Relaxed surfaces of Te2AlGa3Ba12O24 (Amm2)

Miller indices refer to the conventional cell with roughly a = 5.8 Å, b = 13.0 Å, c = 17.4 Å. A slab's termination, or an adsorbate's site, needn't be the most stable one. Unless it was free, the lattice is the bulk crystal's, which may come from another functional.

A (010) slab (2 Al, 24 Ba, 6 Ga, 48 O and 4 Te atoms), relaxed in r2SCAN+rVV10:
84
Lattice="5.7779 0 0 0 17.3565 0 0 0 26.1958" pbc="T T F"
O 2.889 8.724 7.902
O 0 17.344 7.882
Ba 2.889 17.343 7.944
O 2.889 2.831 7.958
Ba 0 3.012 8
Ba 2.889 5.685 8.005
O 0 5.856 7.965
Ba 0 8.719 7.953
O 0 11.507 8.038
Ba 2.889 11.675 8.001
Ba 0 14.317 8.004
O 2.889 14.474 7.98
O 1.365 1.347 9.833
O 4.412 1.347 9.833
O 1.526 7.347 9.842
O 4.252 7.347 9.842
Te 2.889 8.709 9.836
O 1.365 15.985 9.837
O 4.413 15.985 9.837
Te 0 17.344 9.817
Ga 2.889 3.013 9.855
O 1.446 4.344 9.864
O 4.332 4.344 9.864
Ga 0 5.672 9.861
O 1.513 10.066 9.862
O 4.265 10.066 9.862
Al 0 11.716 9.881
O 1.41 12.967 9.88
O 4.368 12.967 9.88
Ga 2.889 14.286 9.871
Ba 0 2.948 11.746
Ba 2.889 5.732 11.735
Ba 0 8.695 11.74
O 0 11.501 11.749
Ba 0 14.396 11.75
Ba 2.889 17.345 11.72
O 2.889 2.81 11.773
O 0 5.866 11.781
O 2.889 8.693 11.803
Ba 2.889 11.625 11.765
O 2.889 14.508 11.78
O 0 17.351 11.787
O 2.889 0.015 14.392
O 0 2.823 14.446
Ba 2.889 2.947 14.431
Ba 0 5.718 14.446
O 2.889 5.83 14.416
O 0 8.673 14.409
O 2.889 11.488 14.423
O 0 14.544 14.415
Ba 0 0.016 14.456
Ba 2.889 8.667 14.476
Ba 0 11.627 14.45
Ba 2.889 14.411 14.461
O 1.513 1.388 16.334
O 4.265 1.388 16.334
Al 0 3.038 16.315
O 1.41 4.289 16.316
O 4.368 4.289 16.316
Ga 2.889 5.608 16.325
Ga 2.889 11.691 16.341
O 1.446 13.023 16.331
O 4.332 13.023 16.331
Ga 0 14.35 16.335
Te 2.889 0.031 16.359
O 1.365 7.307 16.359
O 4.413 7.307 16.359
Te 0 8.665 16.378
O 1.365 10.025 16.363
O 4.412 10.025 16.363
O 1.526 16.025 16.354
O 4.252 16.025 16.354
Ba 0 0.041 18.243
O 0 2.828 18.158
Ba 2.889 2.997 18.195
Ba 0 5.639 18.192
O 2.889 5.796 18.215
O 2.889 11.509 18.238
Ba 0 11.69 18.196
Ba 2.889 14.363 18.191
O 0 14.534 18.231
O 2.889 0.046 18.294
O 0 8.666 18.313
Ba 2.889 8.665 18.252

A (010) slab (3 Al, 36 Ba, 9 Ga, 72 O and 6 Te atoms), relaxed in r2SCAN+rVV10 with the first 42 atoms held:
126
Lattice="5.7779 0 0 0 17.3565 0 0 0 32.6758" pbc="T T F"
O 2.889 0.018 14.381
Ba 2.889 2.95 14.447
O 2.889 5.818 14.429
O 0 8.678 14.38
O 2.889 11.501 14.42
Ba 0 11.636 14.447
O 0 14.532 14.419
Ba 0 0.02 14.465
O 0 2.833 14.474
Ba 0 5.711 14.454
Ba 2.889 8.666 14.468
Ba 2.889 14.403 14.462
Te 2.889 0.023 16.338
O 1.52 1.379 16.338
O 4.258 1.379 16.338
Al 0 3.07 16.338
O 1.412 4.294 16.338
O 4.366 4.294 16.338
Ga 2.889 5.582 16.338
O 1.359 7.317 16.338
O 4.419 7.317 16.338
Te 0 8.673 16.338
O 1.361 10.029 16.338
O 4.417 10.029 16.338
Ga 2.889 11.712 16.338
O 1.446 13.019 16.338
O 4.332 13.019 16.338
Ga 0 14.32 16.338
O 1.53 16.02 16.338
O 4.248 16.02 16.338
Ba 0 0.02 18.211
O 0 2.833 18.202
Ba 2.889 2.95 18.229
Ba 0 5.711 18.221
O 2.889 5.818 18.247
Ba 2.889 8.666 18.208
Ba 0 11.636 18.229
Ba 2.889 14.403 18.214
O 2.889 0.018 18.295
O 0 8.678 18.296
O 2.889 11.501 18.256
O 0 14.532 18.257
Ba 0 8.717 7.948
O 2.889 8.72 7.896
Ba 2.889 17.347 7.946
O 0 17.351 7.886
O 2.889 2.832 7.964
Ba 0 3.012 8.005
Ba 2.889 5.68 8.007
O 0 5.85 7.967
O 0 11.509 8.033
Ba 2.889 11.676 7.997
Ba 0 14.321 8.003
O 2.889 14.479 7.979
O 1.365 1.35 9.84
O 4.413 1.35 9.84
O 1.527 7.345 9.839
O 4.251 7.345 9.839
Te 2.889 8.707 9.831
O 1.364 15.988 9.838
O 4.413 15.988 9.838
Te 0 17.346 9.822
Ga 2.889 3.013 9.863
O 1.446 4.343 9.872
O 4.332 4.343 9.872
Ga 0 5.671 9.864
O 1.514 10.066 9.854
O 4.264 10.066 9.854
Al 0 11.719 9.876
O 1.41 12.97 9.876
O 4.368 12.97 9.876
Ga 2.889 14.287 9.869
Ba 2.889 5.733 11.74
Ba 0 8.697 11.729
O 0 11.501 11.741
Ba 0 14.396 11.75
Ba 2.889 17.344 11.719
O 2.889 2.811 11.782
Ba 0 2.95 11.755
O 0 5.867 11.784
O 2.889 8.694 11.798
Ba 2.889 11.625 11.76
O 2.889 14.507 11.778
O 0 17.352 11.792
O 2.889 2.811 20.893
Ba 0 2.95 20.921
Ba 2.889 5.733 20.936
O 0 5.867 20.892
Ba 0 8.697 20.947
O 2.889 8.694 20.878
O 0 11.501 20.935
Ba 2.889 11.625 20.916
Ba 0 14.396 20.926
O 2.889 14.507 20.898
O 0 17.352 20.884
Ba 2.889 17.344 20.956
O 1.365 1.35 22.836
O 4.413 1.35 22.836
Ga 2.889 3.013 22.813
O 1.446 4.343 22.804
O 4.332 4.343 22.804
Ga 0 5.671 22.812
O 1.527 7.345 22.837
O 4.251 7.345 22.837
Te 2.889 8.707 22.845
O 1.514 10.066 22.822
O 4.264 10.066 22.822
Al 0 11.719 22.8
O 1.41 12.97 22.8
O 4.368 12.97 22.8
Ga 2.889 14.287 22.807
O 1.364 15.988 22.838
O 4.413 15.988 22.838
Te 0 17.346 22.854
O 0 11.509 24.642
O 2.889 2.832 24.712
Ba 0 3.012 24.671
Ba 2.889 5.68 24.669
O 0 5.85 24.708
Ba 0 8.717 24.728
Ba 2.889 11.676 24.679
Ba 0 14.321 24.673
O 2.889 14.479 24.697
Ba 2.889 17.347 24.729
O 2.889 8.72 24.78
O 0 17.351 24.79
